Relaxed point defects in CdIn2GeN4 (I-42m)

Each is one defect in a periodic cell, named by the atoms that it adds and removes. Nearby atoms may have rearranged, and its site needn't be the most stable one. Unless it was free, the lattice is the bulk crystal's, which may come from another functional.

N in place of one Cd atom (Cd7Ge8In16N33, charge +4, atomic moments summing to 0.7 μB), loosely relaxed in r2SCAN+rVV10:
64
Lattice="-9.9176 0 0 0 -9.9176 0 -4.9588 -4.9588 9.2343" pbc="T T T"
Cd -4.97 -9.906 0.039
Cd -5.068 -4.964 -0.001
Cd -9.909 -4.939 0.033
Ge -2.547 -2.543 0.028
Ge -7.436 -7.473 0.145
N -9.419 -9.615 0.298
N -0.598 -9.1 0.781
N -8.833 -0.837 0.769
N -8.53 -6.353 1.123
N -3.508 -6.412 1.126
N -1.388 -3.532 1.085
N -6.496 -3.409 1.109
N -3.546 -1.384 1.076
N -6.335 -8.534 1.175
In -2.38 -10.012 2.275
In -7.466 -4.906 2.324
In -2.463 -4.936 2.308
In -4.969 -2.453 2.295
In -9.963 -2.377 2.265
In -7.413 -9.851 2.435
In -4.918 -7.465 2.377
In -9.836 -7.432 2.378
N -6.045 -11.019 3.534
N -3.792 -8.913 3.488
N -11.013 -6.067 3.487
N -6.032 -6.008 3.473
N -3.898 -3.874 3.466
N -8.897 -3.812 3.476
N -10.993 -11.013 3.588
N -8.849 -8.839 3.605
Cd -7.461 -12.399 4.645
Ge -4.921 -9.965 4.615
Cd -12.381 -7.467 4.633
Cd -7.4 -7.375 4.631
Ge -9.956 -4.934 4.577
Ge -4.96 -4.94 4.578
Cd -2.532 -2.496 4.616
Ge -9.94 -9.93 4.679
N -5.998 -8.832 5.657
N -8.854 -5.996 5.668
N -3.885 -6.025 5.667
N -11.063 -3.907 5.707
N -6.023 -3.886 5.707
N -3.917 -11.063 5.783
N -8.856 -11.006 5.76
N -11.015 -8.863 5.769
In -9.991 -12.414 6.886
In -12.435 -9.943 6.941
In -7.427 -9.868 6.857
In -9.889 -7.43 6.877
In -4.932 -7.429 6.865
In -12.437 -5.007 6.919
In -7.46 -4.916 6.88
In -4.996 -12.485 7.004
N -6.538 -6.521 7.968
N -8.54 -13.484 8.13
N -6.338 -11.27 8.118
N -13.507 -8.477 8.138
N -11.266 -6.319 8.091
N -11.43 -11.431 8.151
N -8.563 -8.565 8.154
N -13.656 -13.798 8.526
Ge -7.597 -12.212 9.016
Ge -12.361 -7.394 9.072

N in place of one Ge atom (Cd8Ge7In16N33, charge +1), loosely relaxed in r2SCAN+rVV10:
64
Lattice="-9.9176 0 0 0 -9.9176 0 -4.9588 -4.9588 9.2343" pbc="T T T"
Cd -4.96 -9.915 0.005
Ge -7.459 -7.453 0.019
Cd -4.959 -4.958 0.032
Cd -0.002 -4.957 0.005
Ge -2.464 -2.459 0.018
N -6.416 -8.549 1.149
N -1.409 -8.508 1.07
N -8.552 -6.41 1.148
N -3.554 -6.363 1.11
N -6.364 -3.552 1.107
N -1.368 -3.501 1.149
N -8.51 -1.408 1.065
N -3.506 -1.366 1.148
In -4.967 -7.446 2.312
In -7.451 -4.962 2.312
In -2.469 -4.95 2.312
In -4.955 -2.465 2.312
In -7.51 -9.953 2.38
In -2.415 -9.88 2.381
In -9.954 -7.503 2.381
In -9.881 -2.408 2.381
N -6.047 -10.996 3.538
N -3.875 -8.836 3.537
N -10.999 -6.043 3.537
N -6.048 -6.044 3.525
N -8.838 -3.872 3.537
N -3.873 -3.87 3.524
N -10.796 -10.792 3.74
N -9.04 -9.037 3.741
Cd -12.379 -12.379 4.627
Cd -7.462 -12.374 4.617
N -9.926 -9.909 4.615
Ge -4.963 -9.915 4.614
Cd -12.379 -7.457 4.613
Cd -7.457 -7.456 4.627
Ge -9.921 -4.956 4.614
Ge -4.962 -4.956 4.614
N -9.042 -10.794 5.495
N -10.79 -9.045 5.493
N -3.876 -10.996 5.692
N -6.043 -8.838 5.697
N -8.84 -6.041 5.693
N -3.874 -6.043 5.707
N -10.996 -3.874 5.696
N -6.046 -3.871 5.708
In -9.881 -7.503 6.85
In -4.967 -12.383 6.921
In -9.954 -12.326 6.852
In -12.332 -9.955 6.85
In -7.509 -9.881 6.851
In -4.954 -7.448 6.921
In -12.386 -4.963 6.921
In -7.451 -4.95 6.922
N -13.473 -13.471 8.124
N -8.553 -13.421 8.087
N -6.413 -11.282 8.086
N -13.424 -8.554 8.083
N -11.281 -6.411 8.083
N -6.363 -6.362 8.124
N -11.324 -11.322 8.165
N -8.512 -8.51 8.164
Ge -7.458 -12.376 9.213
Ge -12.38 -7.455 9.209
Cd -4.96 -4.957 9.21

N in place of one Ge atom (Cd8Ge7In16N33, charge -1), loosely relaxed in r2SCAN+rVV10:
64
Lattice="-9.9176 0 0 0 -9.9176 0 -4.9588 -4.9588 9.2343" pbc="T T T"
Cd -4.932 -9.905 0.024
Ge -7.448 -7.473 0.012
Cd -4.965 -4.97 0.001
Cd -0.028 -5.001 0.024
Ge -7.441 -2.495 0.004
Ge -2.46 -2.487 0.01
N -6.388 -8.542 1.14
N -1.416 -8.517 1.063
N -8.55 -6.442 1.144
N -3.564 -6.369 1.094
N -6.362 -3.571 1.106
N -1.392 -3.546 1.138
N -8.522 -1.413 1.089
N -3.489 -1.384 1.144
In -7.466 -9.963 2.349
In -4.953 -7.456 2.32
In -7.444 -4.996 2.301
In -2.476 -4.979 2.32
In -9.891 -2.467 2.35
In -4.936 -2.49 2.3
In -2.391 -9.902 2.383
In -9.947 -7.543 2.383
N -6.02 -11.018 3.522
N -3.864 -8.859 3.521
N -10.99 -6.069 3.519
N -6.042 -6.061 3.534
N -8.833 -3.91 3.524
N -3.869 -3.889 3.535
N -10.74 -10.823 3.711
N -9.027 -9.116 3.704
N -9.797 -10.056 4.468
Cd -12.363 -12.374 4.622
Ge -4.942 -9.936 4.607
Cd -7.476 -7.486 4.621
Ge -9.914 -4.991 4.607
Ge -4.964 -4.968 4.628
Cd -7.444 -2.487 4.584
Cd -12.383 -7.465 4.676
N -9.033 -10.819 5.416
N -3.866 -11.007 5.703
N -10.998 -8.851 5.713
N -6.034 -8.855 5.682
N -8.843 -6.067 5.702
N -3.897 -6.036 5.733
N -10.995 -3.9 5.684
N -6.053 -3.879 5.704
In -9.964 -12.334 6.825
In -7.518 -9.888 6.824
In -4.972 -12.393 6.915
In -12.376 -9.902 6.913
In -9.949 -7.472 6.914
In -4.959 -7.465 6.934
In -12.387 -4.974 6.935
In -7.457 -4.96 6.914
N -13.483 -13.477 8.125
N -8.556 -13.42 8.068
N -11.333 -11.341 8.146
N -6.432 -11.294 8.068
N -8.511 -8.518 8.145
N -6.374 -6.369 8.123
N -13.497 -8.547 8.173
N -11.305 -6.353 8.175
Ge -7.465 -12.386 9.203
Cd -4.958 -4.976 9.213

N in place of one In atom (Cd8Ge8In15N33, charge +2), loosely relaxed in r2SCAN+rVV10:
64
Lattice="-9.9176 0 0 0 -9.9176 0 -4.9588 -4.9588 9.2343" pbc="T T T"
Cd -4.946 -9.889 0.016
Ge -2.433 -7.304 0.034
Ge -2.448 -2.478 0.036
Ge -7.44 -2.449 0.008
Cd -9.866 -9.825 0.078
Cd -9.868 -4.986 0.078
N -8.49 -6.366 1.031
N -6.366 -8.489 1.059
N -3.573 -6.346 1.101
N -1.385 -3.576 1.135
N -6.338 -3.53 1.07
N -8.53 -1.392 1.135
N -3.524 -1.367 1.097
N -1.109 -8.27 1.556
In -7.52 -9.805 2.233
In -7.422 -5.02 2.199
In -4.979 -7.437 2.293
In -2.452 -5.012 2.282
In -9.904 -2.502 2.33
In -4.966 -2.452 2.292
In -2.478 -9.952 2.361
N -10.355 -7.722 2.643
N -9.357 -8.495 3.239
N -10.769 -6.556 3.209
N -11.009 -11.024 3.546
N -6.105 -10.92 3.465
N -3.883 -8.835 3.488
N -6.035 -6.034 3.493
N -8.825 -3.969 3.467
N -3.846 -3.901 3.489
Cd -7.488 -7.421 4.508
Cd -7.427 -2.484 4.547
Ge -10.061 -9.875 4.635
Ge -4.992 -9.898 4.585
Ge -9.752 -5.066 4.608
Ge -4.965 -4.956 4.577
Cd -12.412 -2.517 4.648
Cd -2.58 -7.493 4.705
N -8.819 -10.9 5.596
N -6.077 -8.783 5.646
N -10.939 -4.006 5.604
N -3.904 -10.974 5.679
N -3.876 -6.016 5.686
N -6.041 -3.872 5.671
N -11.042 -8.793 5.758
N -8.771 -6.107 5.762
In -9.837 -12.43 6.847
In -4.958 -12.392 6.9
In -7.425 -9.88 6.909
In -4.975 -7.416 6.936
In -12.386 -4.957 6.92
In -12.442 -9.93 6.97
In -9.918 -7.437 7.002
In -7.367 -4.965 6.955
N -11.259 -11.376 8.027
N -13.475 -13.472 8.104
N -6.323 -11.281 8.131
N -13.48 -8.476 8.138
N -8.4 -13.465 8.213
N -8.478 -8.507 8.164
N -11.312 -6.321 8.161
N -6.297 -6.31 8.235
Ge -12.406 -12.352 9.193
Cd -9.942 -9.921 9.195

N in place of one In atom (Cd8Ge8In15N33, charge +4, atomic moments summing to 1.3 μB), loosely relaxed in r2SCAN+rVV10:
64
Lattice="-9.9176 0 0 0 -9.9176 0 -4.9588 -4.9588 9.2343" pbc="T T T"
N -6.398 -8.519 1.115
N -3.545 -6.343 1.106
N -6.381 -3.578 1.073
N -1.43 -3.513 1.109
N -8.511 -1.438 1.113
N -3.551 -1.367 1.076
N -1.031 -8.204 1.248
N -9.055 -6.74 1.316
N -9.995 -7.474 1.382
In -7.444 -9.964 2.297
In -4.964 -7.432 2.286
In -2.496 -4.905 2.295
In -9.931 -2.476 2.312
In -4.964 -2.471 2.288
In -2.545 -10.046 2.444
In -7.373 -4.803 2.459
N -10.982 -11.004 3.538
N -6.038 -11.005 3.505
N -3.891 -8.829 3.479
N -6.039 -6.041 3.482
N -8.877 -3.872 3.537
N -3.899 -3.865 3.505
N -8.71 -8.955 3.681
N -11.15 -5.913 3.685
Cd -7.438 -12.362 4.646
Ge -4.987 -9.905 4.586
Cd -12.371 -7.516 4.593
Cd -7.487 -7.353 4.591
Ge -4.954 -4.957 4.59
Cd -2.503 -2.502 4.642
Ge -9.956 -9.948 4.677
Ge -9.906 -4.922 4.68
N -6.062 -8.798 5.64
N -3.876 -6.067 5.643
N -8.849 -11.008 5.748
N -3.896 -10.972 5.677
N -11.009 -3.856 5.749
N -6.044 -3.896 5.681
N -11.003 -8.862 5.751
N -8.854 -6.006 5.752
In -4.971 -12.389 6.84
In -9.921 -12.394 6.932
In -12.438 -9.917 6.916
In -7.456 -9.833 6.858
In -9.927 -7.436 6.931
In -4.971 -7.436 6.857
In -12.398 -5.034 6.854
In -7.422 -4.95 6.92
N -13.529 -13.52 8.09
N -6.333 -11.268 8.086
N -13.498 -8.521 8.133
N -8.521 -8.507 8.146
N -11.337 -6.363 8.147
N -6.359 -6.352 8.13
N -8.493 -13.477 8.182
N -11.37 -11.314 8.175
Ge -12.28 -12.619 9.056
Ge -7.563 -12.184 9.072
Cd -5.085 -9.757 9.117
Cd -14.776 -5.12 9.117
Cd -9.933 -9.886 9.224
Ge -12.414 -7.448 9.222
Ge -7.449 -7.418 9.22
Cd -9.925 -4.987 9.226

N in place of one In atom (Cd8Ge8In15N33, charge -2), loosely relaxed in r2SCAN+rVV10:
64
Lattice="-9.9176 0 0 0 -9.9176 0 -4.9588 -4.9588 9.2343" pbc="T T T"
Cd -4.944 -9.928 0.046
Ge -2.51 -7.286 0.036
Cd -9.884 -4.973 0.031
Ge -2.454 -2.442 0.007
Cd -9.932 -9.733 0.212
N -8.451 -6.293 0.975
N -3.701 -6.275 1.025
N -6.365 -8.53 1.082
N -1.403 -3.566 1.085
N -6.333 -3.523 1.084
N -8.516 -1.396 1.091
N -3.488 -1.359 1.136
N -1.304 -7.98 1.49
In -7.42 -5.011 2.234
In -2.593 -4.917 2.224
In -7.47 -9.895 2.333
In -4.98 -7.45 2.298
N -10.451 -7.218 2.313
In -9.911 -2.483 2.296
In -4.942 -2.445 2.303
In -2.374 -9.863 2.354
N -11.035 -6.271 3.127
N -6.031 -11.009 3.531
N -3.887 -8.855 3.502
N -6.031 -6.038 3.515
N -8.853 -3.957 3.453
N -3.888 -3.871 3.533
N -10.974 -11.032 3.562
N -8.768 -8.944 3.625
Cd -7.465 -7.477 4.528
Ge -9.876 -5.11 4.493
Ge -9.858 -9.956 4.641
Ge -4.962 -9.927 4.622
Cd -2.487 -7.492 4.625
Ge -4.965 -4.969 4.609
Cd -12.378 -2.498 4.637
Cd -7.455 -2.511 4.582
N -10.988 -4.038 5.589
N -3.885 -11.012 5.714
N -10.987 -8.873 5.713
N -6.004 -8.825 5.726
N -8.813 -6.069 5.686
N -3.872 -6.05 5.685
N -6.038 -3.886 5.7
N -8.831 -11.083 5.774
In -9.882 -12.548 6.895
In -4.971 -12.402 6.934
In -12.391 -9.95 6.936
In -7.442 -9.897 6.893
In -9.928 -7.438 6.901
In -12.408 -4.976 6.923
In -7.407 -4.982 6.929
In -4.956 -7.414 6.956
N -11.287 -11.431 8.034
N -13.493 -13.497 8.14
N -6.36 -11.284 8.139
N -13.442 -8.493 8.116
N -8.486 -8.466 8.123
N -11.297 -6.341 8.141
N -8.412 -13.507 8.239
N -6.29 -6.279 8.228
Cd -10.006 -9.882 9.103
Ge -12.402 -12.39 9.224
Ge -12.388 -7.417 9.232

N in place of one In atom (Cd8Ge8In15N33, charge +3, atomic moments summing to 0.7 μB), loosely relaxed in r2SCAN+rVV10:
64
Lattice="-9.9176 0 0 0 -9.9176 0 -4.9588 -4.9588 9.2343" pbc="T T T"
Cd -4.954 -9.895 0.021
Ge -2.446 -7.306 0.033
Cd -0.027 -4.921 0.025
Ge -7.441 -2.457 0.017
Ge -2.461 -2.476 0.04
Cd -9.871 -9.852 0.082
N -8.38 -6.211 0.872
N -6.39 -8.487 1.087
N -3.579 -6.35 1.107
N -6.331 -3.54 1.072
N -8.533 -1.41 1.141
N -3.535 -1.364 1.1
N -1.407 -3.57 1.153
N -1.09 -8.257 1.543
In -7.519 -9.839 2.251
In -4.971 -7.444 2.302
In -7.373 -4.961 2.275
In -2.464 -5.016 2.294
In -9.917 -2.5 2.341
In -4.957 -2.454 2.304
In -2.475 -9.948 2.353
N -10.351 -7.713 2.638
N -9.345 -8.479 3.23
N -10.75 -6.536 3.191
N -11.009 -11.011 3.543
N -6.101 -10.93 3.473
N -3.878 -8.841 3.488
N -6.039 -6.055 3.509
N -8.839 -3.973 3.474
N -3.856 -3.911 3.5
Cd -7.484 -7.434 4.547
Ge -10.057 -9.864 4.628
Ge -4.987 -9.903 4.587
Ge -9.758 -5.07 4.621
Ge -4.971 -4.963 4.592
Cd -7.43 -2.48 4.563
Cd -2.494 -2.519 4.64
Cd -2.581 -7.49 4.698
N -8.827 -10.898 5.597
N -10.946 -4.004 5.61
N -3.903 -10.983 5.677
N -11.037 -8.78 5.746
N -6.068 -8.795 5.657
N -3.882 -6.028 5.693
N -6.052 -3.881 5.677
N -8.776 -6.107 5.771
In -9.831 -12.433 6.835
In -4.968 -12.397 6.889
In -12.434 -9.925 6.933
In -7.433 -9.883 6.907
In -4.978 -7.422 6.942
In -12.388 -4.975 6.912
In -9.92 -7.438 7.008
In -7.374 -4.969 6.969
N -11.259 -11.363 8.024
N -13.488 -13.486 8.103
N -6.328 -11.291 8.131
N -13.476 -8.503 8.15
N -8.418 -13.466 8.217
N -8.479 -8.509 8.163
N -11.323 -6.329 8.169
N -6.3 -6.319 8.24
Ge -12.348 -12.418 9.127
Cd -9.924 -9.919 9.197

N in place of one In atom (Cd8Ge8In15N33, charge +1, atomic moments summing to 0.7 μB), loosely relaxed in r2SCAN+rVV10:
64
Lattice="-9.9176 0 0 0 -9.9176 0 -4.9588 -4.9588 9.2343" pbc="T T T"
Cd -4.933 -9.888 0.015
Ge -2.451 -2.47 0.044
Ge -7.44 -2.442 0.01
Cd -9.886 -9.798 0.102
Ge -2.396 -7.324 0.065
Cd -9.87 -4.982 0.075
N -8.471 -6.354 1.011
N -6.357 -8.493 1.054
N -3.562 -6.346 1.102
N -1.388 -3.575 1.134
N -6.332 -3.526 1.069
N -8.53 -1.382 1.136
N -3.52 -1.36 1.117
N -1.148 -8.277 1.567
In -7.538 -9.777 2.249
In -7.42 -5.013 2.201
In -4.972 -7.437 2.293
In -2.422 -5.032 2.303
In -9.906 -2.498 2.335
In -4.963 -2.447 2.301
In -2.471 -9.913 2.372
N -10.273 -7.661 2.595
N -9.324 -8.499 3.257
N -10.817 -6.526 3.296
N -6.119 -10.92 3.469
N -3.907 -8.836 3.511
N -6.036 -6.035 3.493
N -8.827 -3.974 3.465
N -3.844 -3.909 3.487
N -11.017 -11.029 3.551
Cd -7.498 -7.438 4.492
Ge -9.79 -5.131 4.54
Cd -7.443 -2.491 4.545
Ge -5.007 -9.898 4.596
Ge -10.054 -9.847 4.606
Ge -4.965 -4.961 4.58
Cd -12.408 -2.518 4.645
Cd -2.553 -7.477 4.672
N -8.826 -10.897 5.591
N -10.937 -4.034 5.58
N -3.914 -10.979 5.684
N -6.089 -8.786 5.663
N -8.779 -6.11 5.744
N -3.888 -6.024 5.692
N -6.043 -3.873 5.669
N -11.047 -8.808 5.77
In -9.834 -12.448 6.82
In -4.963 -12.398 6.905
In -7.439 -9.89 6.917
In -4.978 -7.415 6.939
In -12.385 -4.966 6.907
In -7.382 -4.971 6.94
In -12.439 -9.934 6.965
In -9.921 -7.441 6.987
N -11.248 -11.387 8.016
N -13.466 -13.478 8.098
N -6.324 -11.28 8.135
N -13.478 -8.474 8.14
N -8.385 -13.461 8.214
N -8.482 -8.499 8.168
N -11.308 -6.32 8.161
N -6.303 -6.303 8.238
Ge -12.392 -12.36 9.184
Cd -9.934 -9.931 9.196

N in place of one In atom (Cd8Ge8In15N33, charge -1, atomic moments summing to 0.7 μB), loosely relaxed in r2SCAN+rVV10:
64
Lattice="-9.9176 0 0 0 -9.9176 0 -4.9588 -4.9588 9.2343" pbc="T T T"
Cd -4.943 -9.932 0.045
Ge -2.512 -7.307 0.034
Cd -9.886 -4.988 0.048
Ge -2.449 -2.434 0.005
Cd -9.916 -9.724 0.211
N -8.425 -6.287 0.97
N -3.691 -6.281 1.025
N -6.354 -8.53 1.073
N -1.403 -3.561 1.079
N -6.331 -3.51 1.08
N -8.519 -1.394 1.087
N -3.482 -1.351 1.136
N -1.328 -8.029 1.489
In -7.412 -5.004 2.233
In -2.582 -4.921 2.223
In -7.455 -9.897 2.323
In -4.979 -7.445 2.297
N -10.494 -7.244 2.326
In -9.912 -2.483 2.29
In -4.938 -2.445 2.302
In -2.404 -9.865 2.386
N -11.066 -6.296 3.148
N -8.85 -3.949 3.448
N -6.024 -11.01 3.529
N -3.899 -8.846 3.521
N -6.03 -6.037 3.516
N -3.883 -3.87 3.526
N -10.973 -11.029 3.555
N -8.738 -8.968 3.632
Cd -7.471 -7.473 4.516
Ge -9.878 -5.091 4.487
Ge -9.852 -9.953 4.637
Ge -4.973 -9.924 4.631
Cd -12.413 -7.494 4.649
Ge -4.963 -4.965 4.602
Cd -12.382 -2.498 4.634
Cd -7.451 -2.503 4.582
N -10.993 -4.032 5.587
N -3.882 -11.009 5.711
N -10.979 -8.873 5.719
N -6.011 -8.822 5.736
N -8.821 -6.062 5.674
N -3.876 -6.045 5.688
N -6.036 -3.886 5.696
N -8.834 -11.085 5.772
In -9.878 -12.546 6.893
In -4.972 -12.398 6.932
In -12.393 -9.946 6.938
In -7.443 -9.9 6.899
In -9.92 -7.434 6.902
In -12.411 -4.972 6.922
In -7.406 -4.98 6.919
In -4.957 -7.412 6.96
N -11.278 -11.425 8.024
N -13.489 -13.49 8.133
N -6.365 -11.293 8.144
N -13.448 -8.497 8.121
N -8.484 -8.462 8.127
N -11.296 -6.339 8.133
N -8.419 -13.52 8.228
N -6.288 -6.266 8.227
Cd -10.003 -9.882 9.116
Ge -12.389 -12.386 9.215
Ge -12.392 -7.412 9.223

Cd in place of one N atom (Cd9Ge8In16N31, charge +3), loosely relaxed in r2SCAN+rVV10:
64
Lattice="-9.9176 0 0 0 -9.9176 0 -4.9588 -4.9588 9.2343" pbc="T T T"
Cd -4.978 -4.975 0.02
Ge -2.483 -2.488 0.016
Cd -4.988 -9.938 0.09
Ge -7.408 -2.429 0.061
N -8.441 -6.228 0.907
N -1.476 -8.599 0.987
N -6.405 -8.507 1.113
N -3.559 -6.407 1.052
N -1.401 -3.582 1.093
N -6.34 -3.538 1.103
N -3.541 -1.41 1.111
N -8.509 -1.365 1.167
In -10.133 -7.111 1.62
In -2.486 -9.928 2.32
In -4.939 -7.472 2.266
In -7.417 -4.952 2.279
In -2.53 -4.968 2.263
In -9.902 -2.532 2.287
In -4.974 -2.443 2.314
In -7.505 -9.821 2.398
N -10.925 -6.143 3.436
N -5.953 -5.983 3.436
N -11.017 -11.072 3.511
N -6.069 -10.956 3.54
N -3.888 -8.861 3.527
N -8.82 -3.913 3.506
N -3.87 -3.87 3.488
Cd -9.383 -7.907 4.076
Ge -4.935 -9.95 4.636
Cd -2.542 -7.448 4.591
Ge -9.905 -4.976 4.562
Ge -4.92 -4.928 4.595
Cd -7.397 -2.53 4.586
Cd -2.518 -2.549 4.639
Ge -10.085 -10.257 4.828
Cd -6.937 -7.31 4.794
N -8.853 -6.171 5.625
N -3.851 -11.022 5.723
N -10.952 -8.85 5.71
N -3.872 -6.037 5.683
N -10.998 -3.961 5.659
N -6.033 -3.92 5.706
N -8.801 -11.114 5.769
N -5.954 -8.913 5.825
In -9.944 -12.532 6.934
In -4.966 -12.424 6.919
In -12.402 -4.976 6.923
In -7.434 -5.018 6.903
In -12.423 -9.937 6.982
In -7.448 -9.937 6.968
In -4.89 -7.404 6.977
In -9.922 -7.436 7.073
N -8.564 -13.593 8.101
N -13.476 -13.488 8.13
N -11.266 -11.348 8.09
N -13.397 -8.449 8.143
N -6.365 -6.394 8.133
N -6.361 -11.367 8.161
N -8.511 -8.546 8.172
N -11.324 -6.324 8.171
Ge -7.529 -12.462 9.144
Cd -4.98 -9.77 9.08
Ge -12.364 -12.407 9.17
Cd -14.855 -5.011 9.209

Cd in place of one N atom (Cd9Ge8In16N31, charge -1), loosely relaxed in r2SCAN+rVV10:
64
Lattice="-9.9176 0 0 0 -9.9176 0 -4.9588 -4.9588 9.2343" pbc="T T T"
Cd -9.909 -0.052 0.012
Ge -7.429 -2.43 0.108
N -8.525 -6.284 0.889
N -1.505 -8.59 0.959
N -6.317 -8.533 0.968
N -3.555 -6.384 0.969
N -6.344 -3.551 1.121
N -1.43 -3.528 1.076
N -3.58 -1.418 1.068
N -8.469 -1.32 1.227
In -10.068 -7.323 1.925
In -4.908 -7.481 2.171
In -7.468 -5 2.244
In -2.546 -4.954 2.228
In -2.498 -9.949 2.291
In -9.928 -2.476 2.317
In -4.963 -2.462 2.323
In -7.37 -9.742 2.409
N -5.841 -5.893 3.312
N -11.067 -6.068 3.408
N -11.088 -11.069 3.533
N -3.913 -8.869 3.501
N -8.863 -3.942 3.476
N -3.815 -3.819 3.503
N -6.036 -11.009 3.563
Cd -8.857 -8.111 4.042
Ge -9.961 -5.036 4.523
Ge -4.9 -9.994 4.649
Cd -2.484 -7.484 4.587
Ge -4.885 -4.887 4.558
Cd -7.498 -2.487 4.581
Cd -6.566 -7.33 4.7
Cd -12.376 -2.536 4.68
Ge -10.167 -9.984 4.758
N -8.891 -6.229 5.553
N -6.077 -3.932 5.637
N -8.937 -11.074 5.72
N -3.873 -11.097 5.743
N -3.899 -6.051 5.666
N -10.992 -4.004 5.683
N -5.837 -8.961 5.915
N -11.262 -8.927 5.901
In -7.511 -9.933 6.848
In -7.483 -5.067 6.8
In -9.968 -12.49 6.901
In -5.024 -12.47 6.898
In -10.019 -7.516 6.939
In -12.413 -5.001 6.911
In -12.582 -9.978 7.113
In -4.858 -7.401 7.053
N -8.545 -13.593 8.018
N -13.51 -13.521 8.104
N -11.32 -11.371 8.104
N -6.424 -11.362 8.056
N -8.539 -8.529 8.108
N -11.358 -6.378 8.149
N -6.391 -6.365 8.109
N -13.506 -8.467 8.321
Ge -7.515 -12.467 9.089
Ge -12.402 -12.438 9.164
Cd -9.966 -9.927 9.19
Cd -5.106 -9.889 9.151
Ge -7.474 -7.44 9.201
Cd -9.915 -5.018 9.186

Cd in place of one Ge atom (Cd9Ge7In16N32, charge -2), relaxed in r2SCAN+rVV10:
64
Lattice="-9.9176 0 0 0 -9.9176 0 -4.9588 -4.9588 9.2343" pbc="T T T"
Ge -2.474 -7.443 0.018
Cd -9.917 -4.96 0.002
Ge -7.45 -2.467 0.022
Cd -4.957 -0.001 0.002
Cd -9.919 -9.917 0.051
N -6.322 -8.49 1.035
N -8.493 -6.325 1.041
N -1.427 -3.595 1.036
N -3.592 -1.425 1.042
N -1.409 -8.508 1.124
N -3.565 -6.353 1.087
N -6.357 -3.561 1.089
N -8.512 -1.405 1.129
In -7.406 -9.884 2.282
In -2.511 -9.944 2.285
In -9.891 -7.406 2.286
In -4.972 -7.429 2.297
In -7.433 -4.971 2.297
In -2.488 -4.946 2.296
In -9.951 -2.51 2.282
In -4.948 -2.485 2.297
N -11.187 -11.187 3.37
N -8.646 -8.646 3.37
N -6.014 -10.992 3.497
N -3.903 -8.837 3.501
N -10.998 -6.014 3.5
N -6.024 -6.024 3.517
N -8.843 -3.903 3.497
N -3.894 -3.893 3.517
Cd -9.913 -9.92 4.611
Ge -4.962 -9.914 4.615
Cd -2.501 -7.416 4.595
Ge -9.921 -4.956 4.615
Ge -4.96 -4.957 4.614
Cd -7.416 -2.501 4.587
Cd -7.417 -7.411 4.654
Cd -2.506 -2.5 4.652
N -3.909 -10.991 5.734
N -6.014 -8.838 5.733
N -8.845 -6.007 5.735
N -3.897 -6.02 5.716
N -10.997 -3.903 5.733
N -6.024 -3.893 5.712
N -8.651 -11.184 5.865
N -11.177 -8.657 5.862
In -9.892 -12.427 6.95
In -4.973 -12.403 6.935
In -12.43 -9.885 6.948
In -9.95 -7.404 6.95
In -4.949 -7.428 6.937
In -12.407 -4.968 6.937
In -7.432 -4.944 6.934
In -7.409 -9.942 6.951
N -13.484 -13.48 8.146
N -11.325 -11.32 8.106
N -8.514 -8.509 8.107
N -6.356 -6.35 8.145
N -8.495 -13.51 8.191
N -6.324 -11.34 8.191
N -13.513 -8.49 8.193
N -11.345 -6.322 8.194
Ge -12.39 -12.385 9.21
Cd -9.92 -9.915 9.191
Ge -7.449 -7.444 9.211

Cd in place of one Ge atom (Cd9Ge7In16N32, charge -1, atomic moments summing to 0.8 μB), relaxed in r2SCAN+rVV10:
64
Lattice="-9.9176 0 0 0 -9.9176 0 -4.9588 -4.9588 9.2343" pbc="T T T"
Cd -9.921 -9.915 0.044
Ge -2.473 -7.444 0.019
Cd 0 -4.95 0
Ge -7.445 -2.472 0.022
Cd -4.967 0 0
N -8.494 -6.321 1.039
N -3.596 -1.424 1.04
N -6.342 -8.501 1.051
N -1.406 -8.51 1.125
N -3.563 -6.355 1.089
N -6.356 -3.561 1.088
N -1.418 -3.576 1.051
N -8.515 -1.403 1.127
In -7.411 -9.894 2.299
In -2.524 -9.938 2.274
In -9.898 -7.391 2.274
In -4.973 -7.43 2.293
In -7.432 -4.967 2.298
In -2.489 -4.945 2.293
In -9.942 -2.507 2.299
In -4.951 -2.485 2.298
N -11.198 -11.173 3.391
N -8.66 -8.633 3.391
N -6.02 -10.996 3.506
N -3.905 -8.839 3.499
N -10.997 -6.012 3.5
N -6.022 -6.022 3.512
N -8.839 -3.898 3.506
N -3.894 -3.893 3.513
Cd -9.912 -9.921 4.604
Ge -4.962 -9.914 4.614
Cd -2.521 -7.398 4.57
Ge -9.921 -4.956 4.615
Ge -4.959 -4.958 4.612
Cd -7.407 -2.511 4.601
Cd -7.398 -7.396 4.656
Cd -2.519 -2.517 4.657
N -3.907 -10.995 5.73
N -6.013 -8.84 5.731
N -8.84 -6.01 5.73
N -3.893 -6.024 5.713
N -10.995 -3.904 5.732
N -6.019 -3.898 5.719
N -11.185 -8.649 5.85
N -8.663 -11.171 5.852
In -9.889 -12.435 6.947
In -4.972 -12.405 6.938
In -7.4 -9.945 6.947
In -4.952 -7.426 6.932
In -12.409 -4.964 6.932
In -7.43 -4.945 6.938
In -12.435 -9.914 6.951
In -9.921 -7.399 6.952
N -13.483 -13.483 8.144
N -11.317 -11.326 8.11
N -8.509 -8.518 8.109
N -6.353 -6.353 8.145
N -8.499 -13.512 8.194
N -6.322 -11.336 8.193
N -13.496 -8.493 8.174
N -11.341 -6.338 8.174
Ge -12.395 -12.388 9.21
Cd -9.917 -9.918 9.2
Ge -7.448 -7.44 9.21
